Relaxed crystal structures

ScAl7O12 (R3c), relaxed in r2SCAN:
{"group": "R3c", "cell": {"a": 9.682, "c": 13.136}, "sites": [["Sc", "6a", 0, 0, 0.3591], ["Al", "6a", 0, 0, 0.1463], ["Al", "18b", 0.4999, -0.0016, 0.352], ["Al", "18b", 0.4992, -0.0003, 0.1481], ["O", "18b", 0.8441, 0.0018, 0.2453], ["O", "18b", 0.3484, 0.004, 0.2489], ["O", "18b", 0.8637, 0.5135, 0.2519], ["O", "18b", 0.3455, 0.5034, 0.2468]]}

LuScAl2O6 (Pmc21), relaxed in r2SCAN:
{"group": "Pmc2_1", "cell": {"a": 7.265, "b": 5.009, "c": 5.281}, "sites": [["Sc", "2a", 0, 0.7324, 0.068], ["Lu", "2b", 0.5, 0.7695, 0.9336], ["Al", "4c", 0.2449, 0.7524, 0.4983], ["O", "2a", 0, 0.8682, 0.4552], ["O", "2b", 0.5, 0.651, 0.5274], ["O", "4c", 0.1882, 0.4447, 0.3027], ["O", "4c", 0.2998, 0.055, 0.6967]]}

ScAl7O12 (Pc), relaxed in r2SCAN:
{"group": "Pc", "cell": {"a": 5.186, "b": 9.695, "c": 7.085, "beta": 95.48}, "sites": [["Sc", "2a", 0.2794, 0.0022, 0.3628], ["Al", "2a", 0.7898, 0.2523, 0.847], ["Al", "2a", 0.2966, 0.5001, 0.3527], ["Al", "2a", 0.7975, 0.7463, 0.8548], ["Al", "2a", 0.7072, 0.0019, 0.1489], ["Al", "2a", 0.2026, 0.2586, 0.6488], ["Al", "2a", 0.7025, 0.4985, 0.1465], ["Al", "2a", 0.2036, 0.7411, 0.648], ["O", "2a", 0.6794, 0.0747, 0.405], ["O", "2a", 0.1528, 0.3284, 0.9008], ["O", "2a", 0.6497, 0.5779, 0.403], ["O", "2a", 0.1492, 0.8065, 0.9049], ["O", "2a", 0.3685, 0.0924, 0.1076], ["O", "2a", 0.8439, 0.3332, 0.5959], ["O", "2a", 0.347, 0.5723, 0.0973], ["O", "2a", 0.8568, 0.826, 0.5946], ["O", "2a", 0.4987, 0.8422, 0.2378], ["O", "2a", 0.9849, 0.1073, 0.7369], ["O", "2a", 0.5034, 0.3495, 0.2517], ["O", "2a", -0.0006, 0.5929, 0.7462]]}

ScAl7O12 (Pc), relaxed in r2SCAN:
{"group": "Pc", "cell": {"a": 14.3, "b": 4.813, "c": 5.167, "beta": 95.32}, "sites": [["Sc", "2a", 0.1886, 0.7453, 0.272], ["Al", "2a", 0.4414, 0.2545, 0.8018], ["Al", "2a", 0.684, 0.7501, 0.2932], ["Al", "2a", 0.928, 0.2465, 0.7867], ["Al", "2a", 0.0698, 0.7457, 0.6878], ["Al", "2a", 0.3411, 0.2494, 0.2101], ["Al", "2a", 0.5862, 0.7507, 0.7067], ["Al", "2a", 0.8285, 0.2525, 0.1986], ["O", "2a", 0.2144, 0.8604, 0.6731], ["O", "2a", 0.4672, 0.3999, 0.1604], ["O", "2a", 0.7089, 0.903, 0.6513], ["O", "2a", 0.9509, 0.406, 0.141], ["O", "2a", 0.0483, 0.9185, 0.3491], ["O", "2a", 0.3208, 0.4115, 0.861], ["O", "2a", 0.5598, 0.9032, 0.3477], ["O", "2a", 0.803, 0.4018, 0.8406], ["O", "2a", 0.1153, 0.4492, 0.4761], ["O", "2a", 0.3878, 0.9441, 0.0102], ["O", "2a", 0.6349, 0.4441, 0.5], ["O", "2a", 0.8778, 0.9439, -0.0071]]}

ScAl3O6 (Pna21), relaxed in r2SCAN:
{"group": "Pna2_1", "cell": {"a": 4.974, "b": 8.421, "c": 9.355}, "sites": [["Al", "4a", 0.6777, 0.8379, 0], ["Al", "4a", 0.1904, 0.3488, 0.7654], ["Al", "4a", 0.8562, 0.6519, 0.7067], ["Sc", "4a", 0.6569, 0.4488, 0.987], ["O", "4a", 0.3492, 0.8353, 0.8948], ["O", "4a", 0.0136, 0.4837, 0.6307], ["O", "4a", 0.5353, 0.6847, 0.641], ["O", "4a", 0.5104, 0.6747, 0.1135], ["O", "4a", 0.8678, 0.3127, 0.8539], ["O", "4a", 0.3163, 0.5055, 0.885]]}

ScAl2BO6 (Pnma), relaxed in r2SCAN:
{"group": "Pbnm", "cell": {"a": 4.435, "b": 10.05, "c": 8.157}, "sites": [["Al", "8d", 0.9921, 0.6265, 0.4344], ["Sc", "4c", 0.9891, 0.9142, 0.25], ["B", "4c", 0.419, 0.7155, 0.25], ["O", "4c", 0.7469, 0.7096, 0.25], ["O", "4c", 0.2519, 0.5865, 0.25], ["O", "8d", 0.2819, 0.7794, 0.0998], ["O", "8d", 0.7224, 0.9708, 0.0751]]}

ScAl7O12 (R-3), relaxed in r2SCAN:
{"group": "R-3", "cell": {"a": 4.826, "c": 52.855}, "sites": [["Sc", "6c", 0, 0, 0.3409], ["Al", "6c", 0, 0, 0.0405], ["Al", "6c", 0, 0, 0.7146], ["Al", "6c", 0, 0, 0.4139], ["Al", "6c", 0, 0, 0.0901], ["Al", "6c", 0, 0, 0.7879], ["Al", "6c", 0, 0, 0.464], ["Al", "6c", 0, 0, 0.162], ["O", "18f", 0.3513, 0.3049, 0.0237], ["O", "18f", 0.3072, -0.001, 0.0648], ["O", "18f", 0.0279, 0.667, 0.1056], ["O", "18f", 0.9722, 0.3333, 0.1463]]}
